Relaxed structures: Mg3Hg2Se5

Films of Mg3Hg2Se5 with (100) faces were cut to different thicknesses. Each has the bulk's composition, and bare surfaces. Indices refer to the conventional cell of the ordered crystal (I-4m2). On the cubic axes of the simpler crystal in which Mg and Hg aren't told apart, (100) is of the type {110}. The in-plane lattice was held at the bulk's, and all atoms relaxed.

The (100) surface of Mg3Hg2Se5 (I-4m2), 4.3 Å film, relaxed in HSE06:
20
Lattice="4.2859 0 0 0 30.0063 0 0 0 15.1361" pbc="T T F"
Se 0 25.813 5.862
Se 0 19.747 6.233
Se 0 7.931 6.395
Se 0 1.714 6.593
Se 0 13.484 6.561
Mg 2.143 26.688 6.858
Hg 2.143 20.872 7.179
Mg 2.143 14.568 7.29
Mg 2.143 2.729 7.405
Hg 2.143 8.985 7.454
Mg 0 17.733 7.731
Hg 0 23.988 7.682
Mg 0 29.571 7.846
Hg 0 5.869 7.957
Mg 0 11.685 8.279
Se 2.143 16.718 8.543
Se 2.143 28.487 8.575
Se 2.143 22.934 8.741
Se 2.143 4.744 8.903
Se 2.143 10.809 9.274

The (100) surface of Mg3Hg2Se5 (I-4m2), 4.3 Å film, relaxed in PBEsol:
20
Lattice="4.2756 0 0 0 29.7707 0 0 0 15.1361" pbc="T T F"
Se 0 25.635 5.965
Se 0 7.902 6.275
Se 0 13.413 6.435
Se 0 19.615 6.361
Se 0 1.644 6.502
Mg 2.138 26.448 7.035
Mg 2.138 2.672 7.321
Hg 2.138 8.937 7.349
Mg 2.138 14.428 7.287
Hg 2.138 20.718 7.317
Hg 0 5.833 7.819
Mg 0 17.557 7.815
Hg 0 23.823 7.788
Mg 0 29.313 7.849
Mg 0 11.563 8.101
Se 2.138 16.529 8.634
Se 2.138 28.298 8.702
Se 2.138 4.729 8.775
Se 2.138 22.788 8.862
Se 2.138 10.749 9.171

The (100) surface of Mg3Hg2Se5 (I-4m2), 4.3 Å film, relaxed in r2SCAN:
20
Lattice="4.2838 0 0 0 30.0303 0 0 0 15.1361" pbc="T T F"
Se 0 25.602 5.822
Se 0 7.995 6.142
Se 0 19.985 6.257
Se 0 13.375 6.718
Se 0 1.786 6.814
Mg 2.142 26.528 6.773
Hg 2.142 8.981 7.293
Mg 2.142 14.521 7.33
Hg 2.142 21.036 7.31
Mg 2.142 2.835 7.562
Mg 0 17.85 7.574
Hg 0 6.02 7.826
Hg 0 23.996 7.843
Mg 0 29.537 7.807
Se 2.142 16.801 8.322
Mg 0 11.513 8.363
Se 2.142 28.39 8.418
Se 2.142 4.97 8.879
Se 2.142 23.011 8.994
Se 2.142 10.586 9.314

The (100) surface of Mg3Hg2Se5 (I-4m2), 4.3 Å film, relaxed in r2SCAN+rVV10:
20
Lattice="4.2664 0 0 0 29.8801 0 0 0 15.1361" pbc="T T F"
Se 0 25.407 5.539
Se 0 19.953 6.11
Se 0 8.043 6.295
Mg 2.133 26.326 6.512
Se 0 13.17 6.895
Se 0 1.811 6.985
Hg 2.133 21.002 7.172
Mg 2.133 14.383 7.391
Mg 0 17.801 7.399
Hg 2.133 8.973 7.498
Hg 0 23.913 7.638
Mg 2.133 2.861 7.737
Mg 0 29.323 7.745
Hg 0 6.062 7.964
Se 2.133 16.751 8.152
Se 2.133 28.11 8.241
Mg 0 11.386 8.624
Se 2.133 22.983 8.841
Se 2.133 5.013 9.026
Se 2.133 10.467 9.598

The (100) surface of Mg3Hg2Se5 (I-4m2), 6.4 Å film, relaxed in HSE06:
30
Lattice="4.2859 0 0 0 30.0063 0 0 0 17.2721" pbc="T T F"
Se 0 7.462 6.296
Se 0 25.683 6.265
Se 0 1.451 6.424
Se 0 13.596 6.437
Se 0 19.439 6.379
Mg 2.143 26.862 6.818
Mg 2.143 2.669 6.868
Hg 2.143 8.778 6.904
Mg 2.143 14.817 6.876
Hg 2.143 20.765 6.958
Mg 0 0.123 8.636
Se 2.143 4.505 8.636
Hg 0 6.171 8.636
Se 2.143 10.759 8.636
Mg 0 12.257 8.636
Se 2.143 16.664 8.636
Mg 0 18.155 8.636
Se 2.143 22.789 8.636
Hg 0 24.479 8.636
Se 2.143 28.643 8.636
Hg 2.143 20.765 10.314
Mg 2.143 2.669 10.404
Hg 2.143 8.778 10.368
Mg 2.143 14.817 10.396
Mg 2.143 26.862 10.454
Se 0 1.451 10.848
Se 0 13.596 10.835
Se 0 19.439 10.893
Se 0 7.462 10.976
Se 0 25.683 11.007

The (100) surface of Mg3Hg2Se5 (I-4m2), 6.4 Å film, relaxed in PBEsol:
30
Lattice="4.2756 0 0 0 29.7707 0 0 0 17.2721" pbc="T T F"
Se 0 25.439 6.238
Se 0 7.39 6.295
Se 0 1.422 6.413
Se 0 13.477 6.423
Se 0 19.311 6.372
Mg 2.138 26.615 6.835
Mg 2.138 2.644 6.886
Hg 2.138 8.683 6.945
Mg 2.138 14.701 6.894
Hg 2.138 20.61 7.006
Mg 0 0.124 8.636
Se 2.138 4.496 8.636
Hg 0 6.146 8.636
Se 2.138 10.68 8.636
Mg 0 12.173 8.636
Se 2.138 16.563 8.636
Mg 0 18.053 8.636
Se 2.138 22.658 8.636
Hg 0 24.339 8.636
Se 2.138 28.411 8.636
Hg 2.138 8.683 10.327
Hg 2.138 20.61 10.266
Mg 2.138 2.644 10.386
Mg 2.138 14.701 10.378
Mg 2.138 26.615 10.437
Se 0 13.477 10.849
Se 0 1.422 10.86
Se 0 19.311 10.9
Se 0 7.39 10.977
Se 0 25.439 11.034

The (100) surface of Mg3Hg2Se5 (I-4m2), 6.4 Å film, relaxed in r2SCAN:
30
Lattice="4.2838 0 0 0 30.0303 0 0 0 17.2721" pbc="T T F"
Se 0 25.716 6.239
Se 0 7.447 6.282
Se 0 1.443 6.429
Se 0 13.61 6.443
Se 0 19.454 6.386
Mg 2.142 26.886 6.808
Mg 2.142 2.662 6.866
Hg 2.142 8.764 6.927
Mg 2.142 14.831 6.875
Hg 2.142 20.788 6.99
Mg 0 0.111 8.636
Se 2.142 4.495 8.636
Hg 0 6.183 8.636
Se 2.142 10.772 8.636
Mg 0 12.267 8.636
Se 2.142 16.678 8.636
Mg 0 18.166 8.636
Se 2.142 22.846 8.636
Hg 0 24.556 8.636
Se 2.142 28.655 8.636
Hg 2.142 8.764 10.345
Hg 2.142 20.788 10.282
Mg 2.142 2.662 10.406
Mg 2.142 14.831 10.397
Mg 2.142 26.886 10.464
Se 0 1.443 10.844
Se 0 13.61 10.829
Se 0 19.454 10.886
Se 0 7.447 10.99
Se 0 25.716 11.033

The (100) surface of Mg3Hg2Se5 (I-4m2), 6.4 Å film, relaxed in r2SCAN+rVV10:
30
Lattice="4.2664 0 0 0 29.8801 0 0 0 17.2721" pbc="T T F"
Se 0 25.572 6.231
Se 0 7.395 6.275
Se 0 1.434 6.426
Se 0 13.526 6.44
Se 0 19.36 6.388
Mg 2.133 26.751 6.804
Mg 2.133 2.662 6.865
Hg 2.133 8.708 6.935
Mg 2.133 14.756 6.872
Hg 2.133 20.695 7.004
Mg 0 0.116 8.636
Se 2.133 4.486 8.636
Hg 0 6.172 8.636
Se 2.133 10.708 8.636
Mg 0 12.2 8.636
Se 2.133 16.594 8.636
Mg 0 18.082 8.636
Se 2.133 22.75 8.636
Hg 0 24.458 8.636
Se 2.133 28.509 8.636
Hg 2.133 8.708 10.337
Hg 2.133 20.695 10.268
Mg 2.133 2.662 10.407
Mg 2.133 14.756 10.4
Mg 2.133 26.751 10.468
Se 0 1.434 10.846
Se 0 13.526 10.833
Se 0 19.36 10.884
Se 0 7.395 10.997
Se 0 25.572 11.041

The (100) surface of Mg3Hg2Se5 (I-4m2), 8.5 Å film, relaxed in HSE06:
40
Lattice="4.2859 0 0 0 30.0063 0 0 0 19.4082" pbc="T T F"
Se 0 7.582 6.228
Se 0 25.779 6.234
Se 0 13.605 6.331
Se 0 19.403 6.312
Se 0 1.46 6.446
Mg 2.143 14.74 6.946
Mg 2.143 2.612 7.034
Hg 2.143 8.828 7.06
Hg 2.143 20.643 7.072
Mg 2.143 26.817 7.062
Hg 0 24.132 8.238
Hg 0 6.047 8.319
Mg 0 12.157 8.416
Mg 0 18.046 8.474
Mg 0 0.082 8.584
Se 2.143 4.497 8.74
Se 2.143 16.598 8.681
Se 2.143 22.635 8.743
Se 2.143 10.753 8.766
Se 2.143 28.644 8.804
Se 0 13.641 10.604
Se 0 25.757 10.642
Se 0 1.595 10.727
Se 0 7.632 10.665
Se 0 19.5 10.669
Mg 2.143 15.085 10.825
Mg 2.143 3.043 10.934
Mg 2.143 27.16 10.992
Hg 2.143 21.05 11.089
Hg 2.143 9.129 11.17
Hg 0 5.64 12.337
Mg 0 11.814 12.346
Hg 0 23.831 12.348
Mg 0 17.615 12.374
Mg 0 29.743 12.462
Se 2.143 16.463 12.962
Se 2.143 4.4 13.096
Se 2.143 28.608 13.078
Se 2.143 10.776 13.174
Se 2.143 22.585 13.181

The (100) surface of Mg3Hg2Se5 (I-4m2), 8.5 Å film, relaxed in PBEsol:
40
Lattice="4.2756 0 0 0 29.7707 0 0 0 19.4082" pbc="T T F"
Se 0 7.525 6.227
Se 0 25.547 6.225
Se 0 13.493 6.315
Se 0 19.273 6.302
Se 0 1.447 6.434
Mg 2.138 14.614 6.993
Mg 2.138 2.592 7.074
Hg 2.138 8.732 7.094
Hg 2.138 20.474 7.117
Mg 2.138 26.547 7.124
Hg 0 6.027 8.338
Hg 0 23.954 8.259
Mg 0 12.055 8.4
Mg 0 17.932 8.471
Mg 0 0.08 8.572
Se 2.138 16.49 8.708
Se 2.138 4.497 8.757
Se 2.138 10.66 8.792
Se 2.138 22.468 8.769
Se 2.138 28.415 8.829
Se 0 7.583 10.639
Se 0 13.53 10.579
Se 0 25.545 10.616
Se 0 1.604 10.7
Se 0 19.383 10.652
Mg 2.138 14.965 10.836
Mg 2.138 3.047 10.937
Mg 2.138 26.94 11.008
Hg 2.138 9.068 11.149
Hg 2.138 20.912 11.071
Hg 0 5.588 12.291
Mg 0 11.662 12.284
Mg 0 17.477 12.334
Hg 0 23.618 12.314
Mg 0 29.499 12.415
Se 2.138 16.332 12.974
Se 2.138 4.388 13.106
Se 2.138 28.378 13.093
Se 2.138 10.662 13.184
Se 2.138 22.41 13.182

The (100) surface of Mg3Hg2Se5 (I-4m2), 8.5 Å film, relaxed in r2SCAN:
40
Lattice="4.2838 0 0 0 30.0303 0 0 0 19.4082" pbc="T T F"
Se 0 7.591 6.208
Se 0 25.814 6.213
Se 0 13.615 6.33
Se 0 19.424 6.32
Se 0 1.463 6.46
Mg 2.142 14.751 6.934
Mg 2.142 2.616 7.037
Hg 2.142 8.827 7.096
Hg 2.142 20.659 7.123
Mg 2.142 26.831 7.069
Hg 0 24.151 8.206
Hg 0 6.043 8.287
Mg 0 12.167 8.413
Mg 0 18.052 8.468
Mg 0 0.077 8.593
Se 2.142 16.606 8.673
Se 2.142 4.493 8.751
Se 2.142 10.774 8.781
Se 2.142 22.67 8.776
Se 2.142 28.664 8.805
Se 0 7.655 10.632
Se 0 13.649 10.603
Se 0 25.789 10.627
Se 0 1.59 10.735
Se 0 19.508 10.658
Mg 2.142 15.092 10.816
Mg 2.142 3.036 10.94
Mg 2.142 27.182 10.995
Hg 2.142 21.058 11.121
Hg 2.142 9.136 11.203
Hg 0 5.644 12.286
Mg 0 11.816 12.339
Hg 0 23.842 12.313
Mg 0 17.631 12.371
Mg 0 29.766 12.474
Se 2.142 16.478 12.948
Se 2.142 4.409 13.088
Se 2.142 28.631 13.079
Se 2.142 10.799 13.195
Se 2.142 22.606 13.2

The (100) surface of Mg3Hg2Se5 (I-4m2), 8.5 Å film, relaxed in r2SCAN+rVV10:
40
Lattice="4.2664 0 0 0 29.8801 0 0 0 19.4082" pbc="T T F"
Se 0 7.544 6.207
Se 0 25.671 6.199
Se 0 13.53 6.329
Se 0 19.337 6.322
Se 0 1.461 6.462
Mg 2.133 14.674 6.937
Mg 2.133 2.619 7.046
Hg 2.133 8.765 7.116
Hg 2.133 20.563 7.15
Mg 2.133 26.69 7.064
Hg 0 24.043 8.213
Hg 0 6.026 8.301
Mg 0 12.1 8.419
Mg 0 17.965 8.462
Mg 0 0.077 8.59
Se 2.133 16.521 8.678
Se 2.133 4.482 8.77
Se 2.133 10.71 8.795
Se 2.133 22.568 8.794
Se 2.133 28.514 8.807
Se 0 7.628 10.614
Se 0 13.574 10.602
Se 0 19.422 10.638
Se 0 25.65 10.613
Se 0 1.581 10.73
Mg 2.133 15.017 10.818
Mg 2.133 3.025 10.946
Mg 2.133 27.04 10.99
Hg 2.133 20.966 11.107
Hg 2.133 9.103 11.195
Hg 0 5.623 12.259
Mg 0 11.75 12.344
Hg 0 23.705 12.292
Mg 0 17.559 12.362
Mg 0 29.614 12.471
Se 2.133 16.401 12.946
Se 2.133 4.397 13.086
Se 2.133 28.47 13.079
Se 2.133 10.731 13.209
Se 2.133 22.484 13.202
